Relaxed surfaces of Sc4GeS2 (Cmcm)

Miller indices refer to the conventional cell with roughly a = 3.7 Å, b = 12.0 Å, c = 12.2 Å. A slab's termination, or an adsorbate's site, needn't be the most stable one. Unless it was free, the lattice is the bulk crystal's, which may come from another functional.

A (130) slab (6 Ge, 12 S and 24 Sc atoms), relaxed in RPBE:
42
Lattice="8.2879 0 0 0 12.3169 0 0 0 22.2734" pbc="T T F"
Ge 2.036 9.238 7.387
Sc 4.693 9.238 7.803
S 5.552 6.88 7.958
S 5.552 11.596 7.958
Sc 8.088 7.693 8.089
Sc 8.088 10.782 8.089
Sc 3.079 -0.001 8.514
S 0.592 0.813 8.462
S 0.592 5.345 8.462
Sc 3.079 6.16 8.514
Sc 6.392 1.439 8.994
Ge 4.109 3.079 8.97
Sc 6.392 4.719 8.994
Sc 1.354 3.079 9.265
Sc 2.299 9.238 10.211
Ge 7.822 9.238 10.343
Sc 5.456 7.672 10.665
Sc 5.456 10.804 10.665
S 2.991 6.882 10.885
S 2.991 11.593 10.885
Sc 0.536 0 11.137
Sc 0.536 6.158 11.137
S 6.368 0.724 11.389
S 6.368 5.435 11.389
Sc 3.904 1.513 11.608
Sc 3.904 4.645 11.608
Ge 1.537 3.079 11.93
Sc 7.061 3.079 12.063
Sc 8.005 9.238 13.009
Sc 2.967 7.598 13.28
Ge 5.251 9.238 13.303
Sc 2.967 10.878 13.28
Sc 6.281 0.001 13.759
Sc 6.281 6.157 13.759
S 0.479 6.972 13.811
S 0.479 11.504 13.811
Sc 1.271 1.535 14.184
Sc 1.271 4.624 14.184
S 3.807 0.721 14.315
S 3.807 5.437 14.315
Sc 4.667 3.079 14.47
Ge 7.323 3.079 14.886

A (130) slab with H added as an adsorbate (6 Ge, 1 H, 12 S and 24 Sc atoms), relaxed in RPBE with the first 24 atoms held:
43
Lattice="8.2879 0 0 0 12.3169 0 0 0 22.2734" pbc="T T F"
Ge 2.036 9.238 6.137
Sc 4.693 9.238 6.553
S 5.552 6.88 6.708
S 5.552 11.596 6.708
Sc 8.088 7.693 6.839
Sc 8.088 10.782 6.839
S 0.592 0.813 7.212
S 0.592 5.345 7.212
Sc 3.079 -0.001 7.264
Sc 3.079 6.16 7.264
Sc 6.392 1.439 7.744
Ge 4.109 3.079 7.72
Sc 6.392 4.719 7.744
Sc 1.354 3.079 8.015
Sc 2.299 9.238 8.961
Ge 7.822 9.238 9.093
Sc 5.456 7.672 9.415
Sc 5.456 10.804 9.415
S 2.991 6.882 9.635
S 2.991 11.593 9.635
Sc 0.536 0 9.887
Sc 0.536 6.158 9.887
S 6.368 0.724 10.139
S 6.368 5.435 10.139
Sc 3.903 1.515 10.355
Sc 3.902 4.647 10.355
Ge 1.54 3.088 10.693
Sc 7.049 3.084 10.819
Sc 8.014 9.238 11.772
Sc 2.928 7.61 12.014
Ge 5.251 9.163 12.031
Sc 2.975 10.84 12.013
Sc 6.263 6.203 12.492
Sc 6.384 0.206 12.571
S 0.454 6.945 12.58
S 0.49 11.519 12.559
S 3.856 0.663 13.023
Sc 1.339 1.554 12.974
Sc 1.289 4.576 12.995
S 3.821 5.485 13.03
Sc 4.51 3.078 13.243
Ge 7.231 2.955 13.584
H 2.371 3.077 13.913

A (130) slab with H added as an adsorbate (6 Ge, 1 H, 12 S and 24 Sc atoms), relaxed in RPBE with the first 24 atoms held:
43
Lattice="8.2879 0 0 0 12.3169 0 0 0 22.2734" pbc="T T F"
Ge 2.036 9.238 6.137
Sc 4.693 9.238 6.553
S 5.552 6.88 6.708
S 5.552 11.596 6.708
Sc 8.088 7.693 6.839
Sc 8.088 10.782 6.839
S 0.592 0.813 7.212
S 0.592 5.345 7.212
Sc 3.079 -0.001 7.264
Sc 3.079 6.16 7.264
Sc 6.392 1.439 7.744
Ge 4.109 3.079 7.72
Sc 6.392 4.719 7.744
Sc 1.354 3.079 8.015
Sc 2.299 9.238 8.961
Ge 7.822 9.238 9.093
Sc 5.456 7.672 9.415
Sc 5.456 10.804 9.415
S 2.991 6.882 9.635
S 2.991 11.593 9.635
Sc 0.536 0 9.887
Sc 0.536 6.158 9.887
S 6.368 0.724 10.139
S 6.368 5.435 10.139
Sc 3.904 1.511 10.373
Sc 3.906 4.645 10.374
Ge 1.538 3.072 10.679
Sc 7.06 3.08 10.819
H 1.959 9.238 11.362
Sc 8.078 9.239 11.732
Sc 2.984 7.596 12.014
Sc 2.978 10.883 12.014
Ge 5.297 9.25 12.078
Sc 6.286 6.205 12.505
Sc 6.256 12.214 12.488
S 0.495 6.962 12.565
S 0.486 11.522 12.571
Sc 1.295 1.549 12.947
Sc 1.311 4.622 12.934
S 3.837 0.723 13.081
S 3.845 5.438 13.081
Sc 4.696 3.079 13.247
Ge 7.354 3.118 13.638

A (130) slab with OH added as an adsorbate (6 Ge, 1 H, 1 O, 12 S and 24 Sc atoms), relaxed in RPBE with the first 24 atoms held:
44
Lattice="8.2879 0 0 0 12.3169 0 0 0 22.2734" pbc="T T F"
Ge 2.036 9.238 6.137
Sc 4.693 9.238 6.553
S 5.552 6.88 6.708
S 5.552 11.596 6.708
Sc 8.088 7.693 6.839
Sc 8.088 10.782 6.839
S 0.592 0.813 7.212
S 0.592 5.345 7.212
Sc 3.079 -0.001 7.264
Sc 3.079 6.16 7.264
Sc 6.392 1.439 7.744
Ge 4.109 3.079 7.72
Sc 6.392 4.719 7.744
Sc 1.354 3.079 8.015
Sc 2.299 9.238 8.961
Ge 7.822 9.238 9.093
Sc 5.456 7.672 9.415
Sc 5.456 10.804 9.415
S 2.991 6.882 9.635
S 2.991 11.593 9.635
Sc 0.536 0 9.887
Sc 0.536 6.158 9.887
S 6.368 0.724 10.139
S 6.368 5.435 10.139
Sc 3.9 1.516 10.362
Sc 3.9 4.646 10.362
Ge 1.532 3.092 10.711
Sc 7.037 3.083 10.824
Sc 8.026 9.238 11.77
Sc 2.938 7.62 12.008
Ge 5.264 9.161 12.034
Sc 2.985 10.826 12.005
Sc 6.269 6.242 12.479
Sc 6.393 0.193 12.565
S 0.468 6.945 12.584
S 0.503 11.516 12.562
S 3.879 0.643 12.986
Sc 1.325 1.554 12.993
Sc 1.271 4.575 13.018
S 3.853 5.504 12.997
Sc 4.505 3.075 13.272
Ge 7.204 2.935 13.591
O 2.384 3.083 14.232
H 2.165 3.063 15.178

A (130) slab with N added as an adsorbate (6 Ge, 1 N, 12 S and 24 Sc atoms), relaxed in RPBE with the first 24 atoms held:
43
Lattice="8.2879 0 0 0 12.3169 0 0 0 22.2734" pbc="T T F"
Ge 2.036 9.238 6.137
Sc 4.693 9.238 6.553
S 5.552 6.88 6.708
S 5.552 11.596 6.708
Sc 8.088 7.693 6.839
Sc 8.088 10.782 6.839
S 0.592 0.813 7.212
S 0.592 5.345 7.212
Sc 3.079 -0.001 7.264
Sc 3.079 6.16 7.264
Sc 6.392 1.439 7.744
Ge 4.109 3.079 7.72
Sc 6.392 4.719 7.744
Sc 1.354 3.079 8.015
Sc 2.299 9.238 8.961
Ge 7.822 9.238 9.093
Sc 5.456 7.672 9.415
Sc 5.456 10.804 9.415
S 2.991 6.882 9.635
S 2.991 11.593 9.635
Sc 0.536 0 9.887
Sc 0.536 6.158 9.887
S 6.368 0.724 10.139
S 6.368 5.435 10.139
Sc 3.893 1.503 10.305
Sc 3.893 4.655 10.305
Ge 1.593 3.079 10.721
Sc 7.151 3.079 10.716
Sc 7.955 9.238 11.778
Sc 2.928 7.642 12.002
Ge 5.206 9.238 11.981
Sc 2.928 10.833 12.002
Sc 6.387 0.314 12.584
Sc 6.387 5.845 12.584
S 0.456 6.953 12.582
S 0.456 11.522 12.582
S 3.874 0.629 12.943
S 3.874 5.53 12.943
Sc 1.367 1.591 13.147
Sc 1.367 4.567 13.147
Sc 4.187 3.079 13.515
Ge 7.029 3.079 13.469
N 2.259 3.079 14.099

A (130) slab with N added as an adsorbate (6 Ge, 1 N, 12 S and 24 Sc atoms), relaxed in RPBE with the first 24 atoms held:
43
Lattice="8.2879 0 0 0 12.3169 0 0 0 22.2734" pbc="T T F"
Ge 2.036 9.238 6.137
Sc 4.693 9.238 6.553
S 5.552 6.88 6.708
S 5.552 11.596 6.708
Sc 8.088 7.693 6.839
Sc 8.088 10.782 6.839
S 0.592 0.813 7.212
S 0.592 5.345 7.212
Sc 3.079 -0.001 7.264
Sc 3.079 6.16 7.264
Sc 6.392 1.439 7.744
Ge 4.109 3.079 7.72
Sc 6.392 4.719 7.744
Sc 1.354 3.079 8.015
Sc 2.299 9.238 8.961
Ge 7.822 9.238 9.093
Sc 5.456 7.672 9.415
Sc 5.456 10.804 9.415
S 2.991 6.882 9.635
S 2.991 11.593 9.635
Sc 0.536 0 9.887
Sc 0.536 6.158 9.887
S 6.368 0.724 10.139
S 6.368 5.435 10.139
Sc 3.916 4.628 10.343
Sc 3.92 1.535 10.351
Ge 1.547 3.093 10.681
Sc 7.075 3.078 10.809
N 1.954 9.233 11.337
Sc 8.253 9.241 11.729
Sc 2.954 7.634 11.987
Ge 5.347 9.187 12.015
Sc 2.995 10.813 11.988
Sc 6.311 0.082 12.534
Sc 6.188 6.347 12.463
S 0.403 6.876 12.656
S 0.442 11.565 12.665
Sc 1.354 1.537 12.935
Sc 1.281 4.568 12.975
S 3.853 0.723 13.093
S 3.814 5.427 13.096
Sc 4.703 3.086 13.236
Ge 7.354 2.932 13.63

A (130) slab (6 Ge, 12 S and 24 Sc atoms), relaxed in RPBE with the first 24 atoms held:
42
Lattice="8.2879 0 0 0 12.3169 0 0 0 22.2734" pbc="T T F"
Ge 2.036 9.238 6.137
Sc 4.693 9.238 6.553
S 5.552 6.88 6.708
S 5.552 11.596 6.708
Sc 8.088 7.693 6.839
Sc 8.088 10.782 6.839
S 0.592 0.813 7.212
S 0.592 5.345 7.212
Sc 3.079 -0.001 7.264
Sc 3.079 6.16 7.264
Sc 6.392 1.439 7.744
Ge 4.109 3.079 7.72
Sc 6.392 4.719 7.744
Sc 1.354 3.079 8.015
Sc 2.299 9.238 8.961
Ge 7.822 9.238 9.093
Sc 5.456 7.672 9.415
Sc 5.456 10.804 9.415
S 2.991 6.882 9.635
S 2.991 11.593 9.635
Sc 0.536 0 9.887
Sc 0.536 6.158 9.887
S 6.368 0.724 10.139
S 6.368 5.435 10.139
Sc 3.905 1.513 10.359
Sc 3.905 4.646 10.359
Ge 1.54 3.079 10.683
Sc 7.064 3.079 10.816
Sc 8.01 9.238 11.758
Sc 2.965 7.599 12.03
Sc 2.965 10.877 12.03
Ge 5.254 9.238 12.056
Sc 6.279 6.161 12.509
Sc 6.279 12.314 12.509
S 0.479 6.97 12.561
S 0.479 11.505 12.561
Sc 1.271 1.535 12.939
Sc 1.271 4.623 12.939
S 3.808 0.719 13.067
S 3.808 5.439 13.067
Sc 4.663 3.079 13.214
Ge 7.319 3.079 13.639

A (130) slab with O added as an adsorbate (8 Ge, 1 O, 16 S and 32 Sc atoms), relaxed in r2SCAN with the first 28 atoms held:
57
Lattice="8.1934 0 0 0 12.1774 0 0 0 24.9154" pbc="T T F"
Ge 2.035 9.133 6.169
Sc 4.664 9.133 6.48
S 5.484 6.787 6.706
S 5.484 11.48 6.706
Sc 7.989 7.624 6.836
Sc 7.989 10.642 6.836
S 0.587 0.808 7.212
S 0.587 5.281 7.212
Sc 3.033 6.126 7.263
Sc 3.033 12.14 7.263
Ge 4.046 3.044 7.743
Sc 6.326 1.433 7.755
Sc 6.326 4.656 7.755
Sc 1.321 3.044 8.1
Sc 2.313 9.133 8.932
Ge 7.789 9.133 9.078
Sc 5.425 7.583 9.308
Sc 5.425 10.683 9.308
S 2.98 6.823 9.648
S 2.98 11.443 9.648
Sc 0.53 6.119 9.788
Sc 0.53 12.147 9.788
S 6.284 0.706 10.15
S 6.284 5.382 10.15
Sc 3.841 1.505 10.297
Sc 3.841 4.584 10.297
Sc 7.02 3.044 10.664
Ge 1.539 3.044 10.755
Sc 7.901 9.125 11.743
Ge 5.195 9.161 11.669
Sc 2.912 7.597 12.104
Sc 2.876 10.679 12.09
S 0.471 6.793 12.273
S 0.431 11.478 12.253
Sc 6.241 6.014 12.63
Sc 6.153 12.085 12.592
S 3.745 0.734 12.779
S 3.769 5.354 12.792
Sc 1.302 1.493 13.075
Sc 1.319 4.59 13.088
Ge 7.161 3.071 13.388
Sc 4.447 3.03 13.469
Sc 5.426 9.123 14.325
Sc 0.435 7.583 14.632
Ge 2.694 9.249 14.649
Sc 0.373 10.722 14.614
Sc 3.669 12.022 15.1
S 6.179 6.876 15.207
S 6.142 11.387 15.226
Sc 3.843 5.781 15.256
S 1.302 0.609 15.621
S 1.344 5.494 15.634
Sc 6.973 1.611 15.748
Sc 7.038 4.514 15.739
Sc 1.781 3.035 16.037
Ge 4.545 3.202 16.179
O 8.019 3.034 16.663

A (130) slab with O added as an adsorbate (8 Ge, 1 O, 16 S and 32 Sc atoms), relaxed in r2SCAN with the first 28 atoms held:
57
Lattice="8.1934 0 0 0 12.1774 0 0 0 24.9154" pbc="T T F"
Ge 2.035 9.133 6.169
Sc 4.664 9.133 6.48
S 5.484 6.787 6.706
S 5.484 11.48 6.706
Sc 7.989 7.624 6.836
Sc 7.989 10.642 6.836
S 0.587 0.808 7.212
S 0.587 5.281 7.212
Sc 3.033 6.126 7.263
Sc 3.033 12.14 7.263
Ge 4.046 3.044 7.743
Sc 6.326 1.433 7.755
Sc 6.326 4.656 7.755
Sc 1.321 3.044 8.1
Sc 2.313 9.133 8.932
Ge 7.789 9.133 9.078
Sc 5.425 7.583 9.308
Sc 5.425 10.683 9.308
S 2.98 6.823 9.648
S 2.98 11.443 9.648
Sc 0.53 6.119 9.788
Sc 0.53 12.147 9.788
S 6.284 0.706 10.15
S 6.284 5.382 10.15
Sc 3.841 1.505 10.297
Sc 3.841 4.584 10.297
Sc 7.02 3.044 10.664
Ge 1.539 3.044 10.755
Ge 5.145 9.128 11.64
Sc 7.846 9.136 11.848
Sc 2.861 7.578 12.106
Sc 2.882 10.682 12.12
S 0.415 6.766 12.245
S 0.441 11.501 12.257
Sc 6.238 0.242 12.664
Sc 6.211 5.862 12.663
S 3.749 0.739 12.776
S 3.726 5.351 12.78
Sc 1.312 1.517 13.14
Sc 1.292 4.58 13.138
Ge 7.118 3.053 13.345
Sc 4.397 3.051 13.518
O 7.579 9.135 14.002
Sc 5.509 9.132 14.261
Sc 0.41 7.503 14.609
Sc 0.463 10.731 14.616
Ge 2.727 9.063 14.677
Sc 3.623 6.175 15.128
Sc 3.739 0.176 15.198
S 6.088 6.832 15.242
S 6.118 11.42 15.23
Sc 6.996 1.537 15.596
Sc 6.93 4.522 15.624
S 1.28 0.7 15.757
S 1.241 5.379 15.758
Sc 2.09 3.053 15.984
Ge 4.719 2.926 16.278

A (012) slab (8 Ge, 16 S and 32 Sc atoms), relaxed in r2SCAN with the first 17 atoms held:
56
Lattice="3.7333 0 0 0 26.8449 0 0 0 26.4368" pbc="T T F"
Ge 1.867 26.426 11.34
S 1.867 19.668 12.142
S 0 22.78 12.074
Ge 0 16.022 12.876
Sc 1.867 3.178 13.171
Sc 1.867 6.893 13.328
Sc 0 0.161 13.369
S 0 8.69 13.387
Sc 1.867 10.467 13.465
S 0 12.243 13.543
Sc 1.867 23.889 13.465
Sc 1.867 14.041 13.602
Sc 0 20.773 13.561
Sc 1.867 17.755 13.759
Ge 0 4.912 14.053
S 1.867 1.266 14.787
S 0 24.998 14.855
S 0 24.881 7.701
Sc 1.867 19.467 7.772
Ge 0 5.287 7.872
Sc 0 16.66 7.935
S 0 1.524 7.951
Sc 1.867 23.146 7.958
Sc 1.867 3.367 8.164
Sc 1.867 7.011 8.334
Sc 1.867 26.587 8.444
Sc 1.867 12.75 8.66
Ge 0 21.179 8.701
S 0 14.397 9.166
S 1.867 17.538 9.349
Sc 0 24.637 10.365
Sc 0 1.528 10.548
Ge 1.867 10.736 10.465
Sc 0 18.781 10.557
S 1.867 3.338 10.668
Sc 0 5.142 10.728
Sc 1.867 15.473 10.726
Sc 1.867 21.708 10.681
S 1.867 6.962 10.834
Sc 0 8.819 10.829
Sc 0 12.591 11.104
Ge 1.867 21.362 15.527
Sc 0 15.863 15.731
Sc 0 2.669 15.887
Sc 0 8.502 15.955
Sc 0 12.251 16.054
Sc 1.867 5.451 16.159
S 1.867 14.097 16.211
Sc 0 19.331 16.2
Sc 1.867 25.984 16.212
Ge 1.867 10.346 16.298
S 1.867 17.589 16.434
Sc 0 23.072 16.416
S 1.867 3.207 17.626
S 0 6.615 17.62
Sc 0 4.447 18.616

A (012) slab (8 Ge, 16 S and 32 Sc atoms), relaxed in r2SCAN with the first 25 atoms held:
56
Lattice="3.7333 0 0 0 26.8449 0 0 0 25.0184" pbc="T T F"
Ge 1.867 0.031 10.965
Sc 0 14.032 11.26
Sc 0 17.747 11.416
Sc 1.867 11.015 11.458
S 1.867 19.544 11.475
Sc 1.867 4.782 11.649
Sc 0 7.898 11.554
Sc 0 21.321 11.554
S 1.867 23.098 11.632
Sc 0 24.895 11.691
Sc 0 1.765 11.847
Ge 1.867 15.766 12.142
S 1.867 9.007 12.944
S 0 12.12 12.876
Ge 0 5.361 13.678
Sc 1.867 19.363 13.973
Sc 1.867 23.077 14.129
Sc 0 16.345 14.171
S 0 24.875 14.188
S 0 1.583 14.345
Sc 1.867 13.229 14.267
Sc 1.867 26.651 14.267
Sc 1.867 3.38 14.404
Sc 0 10.112 14.362
Sc 1.867 7.095 14.561
S 0 1.611 7.518
S 1.867 25.117 7.472
Sc 1.867 8.711 8.625
S 0 14.187 8.582
Sc 0 26.232 8.648
Ge 0 21.395 8.732
Sc 0 5.81 8.79
Sc 1.867 12.448 8.806
S 0 17.671 8.807
Sc 1.867 2.346 8.963
Sc 1.867 19.508 8.963
Sc 1.867 23.236 9.058
Sc 1.867 15.908 9.279
Ge 0 10.428 9.497
S 0 3.7 10.218
S 1.867 6.782 10.182
Ge 0 21.132 14.783
S 0 14.325 15.619
S 1.867 17.398 15.674
Ge 1.867 10.671 16.332
Sc 0 5.194 16.545
Sc 0 18.887 16.587
Sc 0 24.696 16.702
Sc 0 1.557 16.849
Sc 1.867 21.438 16.82
S 1.867 3.414 17.015
Sc 0 8.658 17.013
Sc 1.867 15.25 17.009
Ge 1.867 26.487 17.109
S 1.867 6.912 17.238
Sc 0 12.398 17.188

A (025) slab (10 Ge, 20 S and 40 Sc atoms), relaxed in r2SCAN with the first 25 atoms held:
70
Lattice="3.7333 0 0 1.8666 32.2893 0 0 0 26.5064" pbc="T T F"
Sc 1.867 16.764 11.354
Sc 3.733 13.774 11.805
Sc 3.733 10.059 11.961
S 3.733 24.179 11.96
Sc 3.733 6.486 12.125
S 1.867 8.263 12.054
S 1.867 4.709 12.196
Sc 3.733 2.913 12.288
S 1.867 21.083 12.289
Sc 1.867 31.488 12.444
Sc 3.733 28.498 12.895
Ge 1.867 1 13.178
Ge 3.733 17.511 13.327
Sc 1.867 25.4 13.253
Sc 3.733 22.303 13.61
Sc 1.867 19.313 14.061
Sc 1.867 15.598 14.217
S 1.867 29.718 14.216
S 3.733 13.802 14.309
Sc 1.867 12.026 14.381
Sc 1.867 8.453 14.544
S 3.733 10.249 14.452
S 3.733 26.622 14.545
Sc 1.867 4.738 14.7
Sc 3.733 1.748 15.151
S 3.733 25.875 7.418
S 3.733 29.386 7.373
Sc 1.867 31.063 7.574
Sc 1.867 24.165 7.825
Sc 1.867 20.468 7.986
Sc 1.867 27.634 8.018
Sc 3.733 17.647 8.41
Ge 3.733 22.261 8.74
Sc 3.733 11.476 9.144
Sc 1.867 14.035 9.171
Ge 3.733 6.44 9.275
Sc 1.867 8.26 9.536
S 3.733 2.699 9.656
Sc 1.867 4.563 9.692
S 1.867 18.675 9.737
S 3.733 15.609 9.936
Sc 3.733 29.617 9.979
S 1.867 31.45 9.975
Sc 1.867 0.968 10.14
Sc 3.733 25.876 10.095
Sc 1.867 22.979 10.659
Sc 3.733 20.05 10.811
Ge 1.867 27.713 10.91
Ge 1.867 11.941 11.151
Ge 3.733 6.578 15.525
Ge 1.867 23.058 15.532
Sc 3.733 30.932 15.555
Sc 1.867 27.846 15.916
Sc 3.733 17.603 16.191
Sc 3.733 24.827 16.241
Sc 3.733 21.093 16.37
S 1.867 2.962 16.474
S 1.867 19.379 16.741
Sc 3.733 14.043 16.81
S 1.867 15.887 16.813
S 1.867 32.193 16.814
Sc 3.733 10.318 17.032
Ge 1.867 12.182 17.198
Ge 3.733 28.825 17.574
Sc 3.733 4.4 17.652
Sc 1.867 7.385 17.736
Sc 1.867 1.036 18.106
Sc 1.867 30.369 18.54
S 3.733 8.608 18.801
S 1.867 5.247 19.032
